Relaxed structures from a DFT study of Mn on Ga's site at the threading edge (a-type) dislocation in GaN (P63mc)

They can include metastable forms and reference structures, such as a clean host or a free molecule. Learned potentials proposed many of the starting structures, and made any amorphous part.

The defect in the dipole's cell (Ga339MnN340, charge -2, net moment 5.3 μB), relaxed in r2SCAN:
680
Lattice="27.1054 0 -0.0001 1.511 27.6512 -0.0001 0 0 10.3674" pbc="T T T"
Ga 7.869 4.747 -0.001
Ga 19.522 7.012 0
Ga 22.719 7.035 -0.001
Ga 17.973 9.807 0.004
Ga 21.073 9.774 0.004
Ga 14.911 9.942 0.003
Ga 24.164 9.853 0.004
Ga 27.193 10.047 0.003
Ga 11.895 10.127 0.003
Ga 19.517 12.547 0.005
Ga 22.577 12.569 0.005
Ga 16.495 12.694 0.003
Ga 25.585 12.769 0.003
Ga 13.5 12.894 0.003
Ga 1.441 13.058 0.002
Ga 10.526 13.121 0.003
Ga 4.45 13.265 0.003
Ga 7.513 13.284 0.003
Ga 21.035 15.263 0.002
Ga 18.05 15.427 0.002
Ga 24.015 15.472 0.001
Ga 15.076 15.663 0.002
Ga 26.977 15.77 0.002
Ga 12.078 15.86 0.004
Ga 2.892 15.973 0.005
Ga 9.045 16.012 0.005
Ga 5.967 16.054 0.005
Ga 19.645 18.1 0.002
Ga 16.727 18.417 0.005
Ga 25.324 18.481 0.003
Ga 13.697 18.602 0.003
Ga 1.267 18.684 0.004
Ga 10.621 18.744 0.004
Ga 4.375 18.795 0.004
Ga 7.504 18.814 0.004
Ga 18.831 21.111 0.013
Ga 15.567 21.282 0
Ga 9.115 21.54 0
Ga 5.89 21.557 0
Ga 21.074 23.708 0.012
Ga 17.507 23.894 0.016
Ga 24.558 23.914 -0.001
Ga 14.141 24.07 -0.001
Ga 22.726 26.498 0
Ga 15.945 26.656 0.003
N 17.977 9.816 1.949
N 21.077 9.781 1.948
N 24.169 9.862 1.947
N 14.906 9.953 1.95
N 11.877 10.142 1.948
N 27.21 10.058 1.946
N 3.035 10.378 1.928
N 8.942 10.416 1.928
N 5.987 10.649 1.905
N 19.525 12.56 1.94
N 22.572 12.583 1.939
N 16.501 12.701 1.944
N 25.58 12.778 1.942
N 13.505 12.909 1.947
N 1.435 13.068 1.94
N 10.53 13.132 1.942
N 4.436 13.292 1.934
N 7.524 13.312 1.934
N 21.037 15.291 1.922
N 18.043 15.423 1.934
N 24.02 15.476 1.933
N 15.074 15.671 1.945
N 26.973 15.782 1.943
N 12.081 15.873 1.946
N 2.885 15.988 1.943
N 9.053 16.027 1.944
N 5.967 16.066 1.944
N 19.575 18.095 1.912
N 22.483 18.135 1.909
N 16.672 18.412 1.94
N 25.366 18.496 1.938
N 13.672 18.611 1.945
N 1.285 18.692 1.944
N 4.381 18.798 1.947
N 7.506 18.817 1.948
N 10.615 18.751 1.947
N 18.525 21.075 1.901
N 23.472 21.175 1.927
N 15.463 21.289 1.948
N 26.585 21.339 1.946
N 21.217 23.694 1.947
N 17.402 23.905 1.938
N 19.524 1.531 1.962
N 16.196 1.585 1.963
N 22.869 1.588 1.962
N 26.256 1.733 1.961
N 12.816 1.751 1.962
N 2.561 1.913 1.964
N 9.423 1.925 1.965
N 5.996 2.088 1.971
N 17.884 4.279 1.959
N 21.165 4.267 1.959
N 24.476 4.343 1.959
N 14.59 4.37 1.961
N 0.731 4.501 1.962
N 11.245 4.537 1.963
N 4.166 4.71 1.97
N 7.822 4.728 1.971
N 19.524 7.011 1.955
N 22.733 7.034 1.955
N 16.324 7.074 1.956
N 13.123 7.212 1.957
N 25.956 7.15 1.955
N 2.092 7.366 1.953
N 9.894 7.414 1.954
N 5.21 7.798 1.954
N 6.779 7.807 1.955
N 12.3 21.442 1.951
N 2.68 21.48 1.951
N 5.896 21.548 1.953
N 9.106 21.533 1.953
N 24.608 23.909 1.961
N 14.103 24.06 1.958
N 27.971 24.083 1.956
N 4.202 24.222 1.958
N 10.796 24.209 1.958
N 7.504 24.267 1.958
N 19.358 26.444 1.968
N 22.747 26.49 1.967
N 26.156 26.646 1.961
N 15.927 26.651 1.964
N 2.448 26.816 1.96
N 12.549 26.815 1.961
N 5.832 26.967 1.963
N 9.178 26.967 1.963
Ga 19.886 19.949 2.49
Ga 22.121 19.973 2.485
Ga 17.854 0.653 2.587
Ga 21.204 0.681 2.589
Ga 14.471 0.825 2.591
Ga 24.591 0.829 2.589
Ga 0.891 1.002 2.59
Ga 11.086 1.001 2.59
Ga 4.31 1.171 2.588
Ga 7.682 1.172 2.588
Ga 16.221 3.429 2.59
Ga 19.521 3.374 2.59
Ga 22.835 3.427 2.59
Ga 12.883 3.586 2.591
Ga 26.188 3.568 2.591
Ga 2.484 3.751 2.594
Ga 9.501 3.766 2.594
Ga 5.997 3.965 2.595
Ga 17.909 6.118 2.593
Ga 21.135 6.105 2.593
Ga 14.688 6.211 2.592
Ga 24.375 6.179 2.592
Ga 0.529 6.333 2.591
Ga 11.45 6.374 2.591
Ga 3.817 6.529 2.593
Ga 8.176 6.549 2.594
Ga 19.519 8.847 2.596
Ga 16.402 8.913 2.597
Ga 22.649 8.869 2.596
Ga 25.756 8.983 2.598
Ga 13.324 9.053 2.597
Ga 1.698 9.187 2.599
Ga 10.291 9.242 2.599
Ga 4.609 9.551 2.593
Ga 7.377 9.566 2.592
Ga 17.978 11.648 2.597
Ga 21.056 11.61 2.596
Ga 24.129 11.692 2.597
Ga 14.944 11.795 2.596
Ga 27.149 11.899 2.595
Ga 11.944 11.992 2.595
Ga 3.005 12.197 2.596
Ga 8.971 12.237 2.596
Ga 5.986 12.404 2.596
Ga 19.51 14.38 2.592
Ga 22.572 14.401 2.593
Ga 16.496 14.536 2.593
Ga 25.578 14.611 2.593
Ga 13.519 14.758 2.594
Ga 1.435 14.899 2.595
Ga 10.526 14.965 2.596
Ga 4.444 15.097 2.598
Ga 7.504 15.117 2.598
Ga 21.036 17.094 2.577
Ga 18.054 17.249 2.585
Ga 24.007 17.299 2.586
Ga 15.118 17.52 2.592
Ga 26.934 17.621 2.593
Ga 12.108 17.714 2.594
Ga 2.859 17.812 2.595
Ga 5.949 17.889 2.595
Ga 9.048 17.853 2.595
Ga 16.963 20.247 2.579
Ga 25.078 20.317 2.583
Ga 13.847 20.449 2.585
Ga 28.221 20.518 2.586
Ga 4.306 20.628 2.59
Ga 7.5 20.649 2.591
Ga 10.685 20.585 2.589
Mn 19.225 22.938 2.557
Ga 22.942 22.961 2.576
Ga 15.749 23.122 2.575
Ga 26.333 23.16 2.582
Ga 2.567 23.312 2.586
Ga 12.423 23.277 2.585
Ga 5.864 23.384 2.588
Ga 9.14 23.371 2.588
Ga 21.07 25.533 2.582
Ga 17.587 25.69 2.583
Ga 24.487 25.737 2.584
Ga 14.205 25.891 2.585
Ga 27.892 25.914 2.587
Ga 4.17 26.064 2.587
Ga 7.506 26.112 2.587
Ga 10.837 26.051 2.587
N 17.913 6.126 4.546
N 21.129 6.115 4.546
N 14.712 6.215 4.545
N 24.349 6.186 4.545
N 0.447 6.327 4.541
N 11.535 6.364 4.542
N 3.56 6.493 4.523
N 8.438 6.511 4.523
N 19.516 8.843 4.541
N 16.403 8.905 4.541
N 22.643 8.865 4.54
N 13.341 9.04 4.54
N 25.74 8.972 4.538
N 1.66 9.17 4.534
N 10.332 9.222 4.535
N 4.538 9.539 4.505
N 7.452 9.554 4.505
N 17.968 11.63 4.536
N 21.055 11.595 4.535
N 24.139 11.675 4.535
N 14.937 11.779 4.538
N 27.155 11.884 4.536
N 11.94 11.974 4.539
N 3.002 12.192 4.527
N 8.977 12.231 4.528
N 5.987 12.369 4.516
N 19.498 14.348 4.524
N 22.587 14.371 4.524
N 16.491 14.523 4.533
N 25.587 14.598 4.531
N 13.512 14.74 4.539
N 1.442 14.888 4.534
N 10.519 14.952 4.537
N 4.451 15.079 4.532
N 7.497 15.099 4.533
N 21.037 17.014 4.494
N 18.08 17.241 4.516
N 23.989 17.29 4.515
N 15.14 17.508 4.538
N 26.92 17.608 4.535
N 12.113 17.7 4.541
N 2.855 17.802 4.538
N 9.044 17.842 4.54
N 5.946 17.88 4.539
N 20.24 19.856 4.543
N 21.81 19.871 4.536
N 17.124 20.242 4.545
N 24.94 20.301 4.54
N 13.894 20.442 4.546
N 28.18 20.516 4.545
N 4.293 20.629 4.545
N 7.499 20.649 4.546
N 10.696 20.582 4.546
N 2.56 23.326 4.55
N 5.862 23.396 4.549
N 9.141 23.381 4.55
N 17.85 0.694 4.554
N 21.203 0.703 4.557
N 14.473 0.85 4.555
N 24.589 0.855 4.553
N 0.888 1.03 4.554
N 11.088 1.026 4.555
N 4.313 1.204 4.559
N 7.678 1.202 4.559
N 19.521 3.396 4.552
N 22.831 3.446 4.551
N 16.221 3.451 4.552
N 12.892 3.602 4.552
N 26.178 3.588 4.551
N 2.468 3.767 4.558
N 9.517 3.779 4.559
N 5.997 4.028 4.571
N 22.88 22.96 4.56
N 15.777 23.124 4.555
N 26.309 23.168 4.551
N 12.432 23.286 4.551
N 21.045 25.58 4.564
N 17.603 25.736 4.556
N 24.478 25.757 4.553
N 14.206 25.915 4.552
N 27.888 25.939 4.552
N 4.171 26.088 4.553
N 7.506 26.131 4.553
N 10.833 26.073 4.554
N 19.221 22.947 4.672
Ga 4.884 7.713 5.089
Ga 7.11 7.726 5.089
Ga 19.522 1.546 5.179
Ga 16.193 1.603 5.179
Ga 22.862 1.603 5.181
Ga 12.824 1.763 5.181
Ga 26.249 1.754 5.181
Ga 2.557 1.934 5.18
Ga 9.43 1.942 5.18
Ga 5.997 2.12 5.178
Ga 17.883 4.287 5.181
Ga 21.163 4.277 5.181
Ga 14.596 4.379 5.179
Ga 24.466 4.354 5.18
Ga 0.711 4.508 5.177
Ga 11.266 4.54 5.177
Ga 4.122 4.731 5.182
Ga 7.869 4.746 5.183
Ga 19.522 7.011 5.183
Ga 22.719 7.035 5.183
Ga 16.335 7.072 5.182
Ga 25.91 7.147 5.181
Ga 13.168 7.205 5.18
Ga 1.945 7.352 5.181
Ga 10.044 7.397 5.181
Ga 17.973 9.807 5.187
Ga 21.073 9.774 5.187
Ga 14.911 9.942 5.187
Ga 24.164 9.853 5.188
Ga 27.193 10.047 5.187
Ga 11.895 10.127 5.187
Ga 3.011 10.375 5.182
Ga 8.968 10.412 5.182
Ga 5.989 10.572 5.171
Ga 19.517 12.546 5.188
Ga 22.577 12.569 5.188
Ga 16.495 12.694 5.187
Ga 25.585 12.769 5.186
Ga 13.5 12.894 5.186
Ga 1.441 13.059 5.186
Ga 10.526 13.121 5.187
Ga 4.45 13.265 5.187
Ga 7.513 13.284 5.187
Ga 21.035 15.262 5.185
Ga 18.05 15.426 5.184
Ga 24.014 15.473 5.184
Ga 15.077 15.663 5.186
Ga 26.976 15.77 5.186
Ga 12.079 15.861 5.188
Ga 2.892 15.973 5.188
Ga 9.045 16.012 5.189
Ga 5.967 16.054 5.188
Ga 19.644 18.101 5.178
Ga 22.411 18.121 5.178
Ga 16.73 18.42 5.184
Ga 25.323 18.482 5.186
Ga 13.699 18.604 5.187
Ga 1.267 18.684 5.187
Ga 10.622 18.745 5.188
Ga 4.375 18.795 5.188
Ga 7.504 18.814 5.188
Ga 18.853 21.13 5.191
Ga 23.207 21.142 5.174
Ga 15.575 21.286 5.174
Ga 26.498 21.334 5.178
Ga 12.337 21.445 5.182
Ga 2.653 21.488 5.182
Ga 9.116 21.54 5.184
Ga 5.89 21.557 5.183
Ga 21.016 23.691 5.196
Ga 17.548 23.883 5.188
Ga 24.547 23.913 5.181
Ga 14.149 24.07 5.178
Ga 27.95 24.1 5.18
Ga 4.197 24.242 5.181
Ga 10.809 24.224 5.181
Ga 7.506 24.283 5.181
Ga 19.35 26.479 5.172
Ga 22.722 26.491 5.177
Ga 15.947 26.652 5.179
Ga 26.142 26.665 5.181
Ga 2.444 26.842 5.181
Ga 12.558 26.832 5.18
Ga 5.836 26.993 5.18
Ga 9.178 26.989 5.18
N 19.524 1.53 7.145
N 16.195 1.585 7.146
N 22.863 1.579 7.146
N 12.819 1.745 7.146
N 26.254 1.73 7.145
N 2.561 1.911 7.148
N 9.424 1.924 7.148
N 17.884 4.278 7.143
N 21.165 4.266 7.142
N 24.474 4.34 7.143
N 14.59 4.37 7.144
N 0.73 4.499 7.146
N 11.246 4.535 7.147
N 19.524 7.011 7.139
N 22.733 7.034 7.139
N 16.324 7.074 7.139
N 25.955 7.149 7.139
N 13.123 7.212 7.141
N 2.092 7.365 7.137
N 9.894 7.413 7.138
N 5.211 7.797 7.138
N 6.779 7.807 7.139
N 17.977 9.816 7.132
N 21.077 9.781 7.131
N 24.169 9.861 7.131
N 14.906 9.953 7.134
N 11.877 10.143 7.132
N 27.21 10.058 7.129
N 3.035 10.377 7.111
N 8.942 10.417 7.112
N 5.987 10.649 7.088
N 19.524 12.561 7.123
N 22.572 12.583 7.123
N 16.501 12.703 7.128
N 25.58 12.778 7.126
N 13.506 12.911 7.131
N 1.435 13.068 7.124
N 10.53 13.133 7.126
N 4.437 13.292 7.118
N 7.525 13.312 7.118
N 21.035 15.293 7.106
N 18.044 15.426 7.117
N 24.02 15.474 7.116
N 15.078 15.678 7.129
N 26.973 15.782 7.126
N 12.083 15.875 7.129
N 2.885 15.988 7.126
N 9.054 16.028 7.128
N 5.968 16.066 7.127
N 19.569 18.103 7.092
N 22.484 18.128 7.09
N 16.685 18.43 7.121
N 25.364 18.496 7.122
N 13.678 18.615 7.129
N 1.285 18.693 7.128
N 4.381 18.798 7.131
N 7.507 18.817 7.132
N 10.618 18.752 7.131
N 18.575 21.139 7.129
N 23.469 21.171 7.104
N 15.479 21.293 7.125
N 26.582 21.339 7.129
N 12.308 21.442 7.134
N 2.679 21.48 7.134
N 5.897 21.548 7.137
N 9.109 21.533 7.137
N 24.573 23.901 7.145
N 14.127 24.059 7.14
N 27.963 24.081 7.141
N 4.2 24.221 7.141
N 10.804 24.208 7.142
N 7.506 24.266 7.142
N 19.354 26.455 7.147
N 22.726 26.465 7.149
N 15.937 26.635 7.144
N 26.148 26.64 7.145
N 2.446 26.815 7.144
N 12.553 26.812 7.144
N 5.832 26.967 7.147
N 9.18 26.966 7.147
N 5.996 2.087 7.155
N 4.166 4.71 7.154
N 7.822 4.727 7.155
N 21.056 23.641 7.179
N 17.497 23.882 7.163
Ga 19.906 19.933 7.686
Ga 22.134 19.96 7.669
Ga 17.853 0.661 7.772
Ga 21.197 0.67 7.771
Ga 14.474 0.819 7.773
Ga 24.589 0.824 7.773
Ga 0.89 1.001 7.774
Ga 11.087 0.999 7.774
Ga 4.309 1.171 7.771
Ga 7.682 1.171 7.771
Ga 16.22 3.429 7.774
Ga 19.521 3.374 7.774
Ga 22.832 3.422 7.774
Ga 12.884 3.583 7.774
Ga 26.186 3.566 7.774
Ga 2.483 3.751 7.778
Ga 9.502 3.765 7.778
Ga 5.997 3.965 7.779
Ga 17.909 6.118 7.777
Ga 21.135 6.105 7.776
Ga 14.688 6.211 7.776
Ga 24.374 6.177 7.776
Ga 0.529 6.332 7.775
Ga 11.451 6.373 7.775
Ga 3.817 6.528 7.776
Ga 8.177 6.548 7.777
Ga 19.519 8.847 7.78
Ga 16.402 8.913 7.781
Ga 22.649 8.869 7.78
Ga 25.756 8.982 7.781
Ga 13.324 9.053 7.781
Ga 1.698 9.187 7.782
Ga 10.292 9.242 7.782
Ga 4.609 9.551 7.777
Ga 7.378 9.567 7.776
Ga 17.978 11.648 7.78
Ga 21.056 11.61 7.78
Ga 24.129 11.692 7.78
Ga 14.944 11.796 7.78
Ga 27.149 11.898 7.779
Ga 11.945 11.993 7.779
Ga 3.005 12.197 7.779
Ga 8.972 12.237 7.779
Ga 5.986 12.404 7.78
Ga 19.509 14.38 7.777
Ga 22.572 14.402 7.776
Ga 16.497 14.538 7.777
Ga 25.578 14.61 7.776
Ga 13.522 14.762 7.778
Ga 1.435 14.899 7.778
Ga 10.527 14.966 7.779
Ga 4.444 15.097 7.781
Ga 7.505 15.117 7.781
Ga 21.033 17.095 7.759
Ga 18.054 17.25 7.771
Ga 24.008 17.295 7.77
Ga 15.126 17.529 7.776
Ga 26.934 17.621 7.776
Ga 12.112 17.716 7.777
Ga 2.859 17.813 7.779
Ga 5.95 17.889 7.779
Ga 9.05 17.854 7.779
Ga 16.97 20.259 7.769
Ga 25.078 20.316 7.767
Ga 13.855 20.451 7.769
Ga 28.22 20.519 7.77
Ga 4.306 20.628 7.773
Ga 7.502 20.649 7.774
Ga 10.689 20.586 7.773
Ga 19.154 22.909 7.778
Ga 22.914 22.935 7.766
Ga 15.756 23.114 7.765
Ga 26.321 23.158 7.764
Ga 2.564 23.312 7.769
Ga 12.432 23.277 7.768
Ga 5.865 23.384 7.771
Ga 9.143 23.371 7.771
Ga 21.04 25.54 7.77
Ga 17.599 25.711 7.774
Ga 24.477 25.731 7.77
Ga 14.208 25.89 7.772
Ga 27.888 25.912 7.771
Ga 10.839 26.05 7.771
Ga 4.169 26.063 7.771
Ga 7.507 26.111 7.771
N 17.85 0.694 9.74
N 21.203 0.704 9.737
N 14.472 0.85 9.736
N 24.589 0.856 9.736
N 0.888 1.03 9.738
N 11.087 1.026 9.738
N 4.313 1.204 9.742
N 7.678 1.202 9.743
N 19.522 3.396 9.735
N 22.831 3.447 9.734
N 16.22 3.451 9.735
N 12.892 3.602 9.735
N 26.178 3.588 9.735
N 2.468 3.767 9.742
N 9.517 3.779 9.743
N 17.913 6.126 9.73
N 21.129 6.115 9.73
N 14.712 6.215 9.729
N 24.349 6.186 9.728
N 0.447 6.327 9.725
N 11.535 6.364 9.726
N 3.56 6.493 9.706
N 8.438 6.511 9.707
N 19.516 8.843 9.724
N 16.403 8.905 9.724
N 22.643 8.865 9.724
N 13.341 9.04 9.723
N 25.74 8.972 9.721
N 1.66 9.17 9.718
N 10.332 9.222 9.719
N 4.538 9.539 9.689
N 7.452 9.554 9.689
N 17.968 11.63 9.719
N 21.055 11.595 9.719
N 24.138 11.675 9.718
N 14.937 11.78 9.722
N 27.155 11.883 9.719
N 11.94 11.974 9.723
N 3.002 12.192 9.711
N 8.976 12.231 9.712
N 5.987 12.369 9.7
N 19.498 14.349 9.708
N 22.587 14.371 9.707
N 16.491 14.523 9.716
N 25.588 14.598 9.715
N 13.512 14.739 9.722
N 1.442 14.887 9.717
N 10.518 14.952 9.72
N 4.451 15.079 9.715
N 7.497 15.099 9.716
N 21.037 17.014 9.676
N 18.081 17.243 9.701
N 23.989 17.289 9.699
N 15.139 17.507 9.72
N 26.921 17.608 9.719
N 12.112 17.7 9.724
N 2.855 17.802 9.722
N 9.044 17.842 9.724
N 5.946 17.88 9.723
N 20.244 19.855 9.724
N 21.817 19.87 9.721
N 17.107 20.238 9.717
N 24.941 20.301 9.724
N 13.89 20.44 9.728
N 28.181 20.516 9.728
N 4.293 20.629 9.729
N 7.498 20.649 9.729
N 10.695 20.582 9.729
N 22.895 22.953 9.729
N 15.762 23.117 9.727
N 26.312 23.167 9.732
N 2.56 23.326 9.732
N 12.43 23.286 9.732
N 5.862 23.396 9.733
N 9.14 23.381 9.733
N 21.044 25.59 9.741
N 17.603 25.744 9.736
N 24.478 25.758 9.737
N 14.206 25.914 9.737
N 27.888 25.939 9.735
N 4.171 26.089 9.737
N 7.506 26.131 9.736
N 10.833 26.073 9.737
N 5.997 4.028 9.755
N 19.211 22.94 9.757
Ga 4.884 7.713 10.273
Ga 7.11 7.726 10.273
Ga 19.523 1.547 10.364
Ga 16.193 1.603 10.364
Ga 22.863 1.604 10.364
Ga 12.823 1.764 10.365
Ga 26.25 1.755 10.364
Ga 2.557 1.934 10.364
Ga 9.43 1.942 10.364
Ga 5.997 2.12 10.361
Ga 17.883 4.287 10.364
Ga 21.163 4.277 10.365
Ga 14.596 4.379 10.363
Ga 24.466 4.354 10.363
Ga 0.711 4.508 10.36
Ga 11.266 4.54 10.36
Ga 4.122 4.731 10.366
Ga 16.335 7.072 10.366
Ga 25.91 7.147 10.364
Ga 13.168 7.205 10.364
Ga 1.946 7.352 10.365
Ga 10.043 7.397 10.365
Ga 3.011 10.375 10.366
Ga 8.968 10.412 10.366
Ga 5.989 10.572 10.355
Ga 22.411 18.119 10.365
Ga 23.212 21.139 10.366
Ga 26.5 21.334 10.363
Ga 12.335 21.444 10.366
Ga 2.653 21.488 10.366
Ga 27.953 24.1 10.363
Ga 4.198 24.242 10.364
Ga 10.807 24.224 10.364
Ga 7.506 24.283 10.365
Ga 19.349 26.479 10.366
Ga 26.144 26.667 10.365
Ga 2.444 26.842 10.364
Ga 12.557 26.833 10.365
Ga 5.836 26.993 10.363
Ga 9.178 26.99 10.363
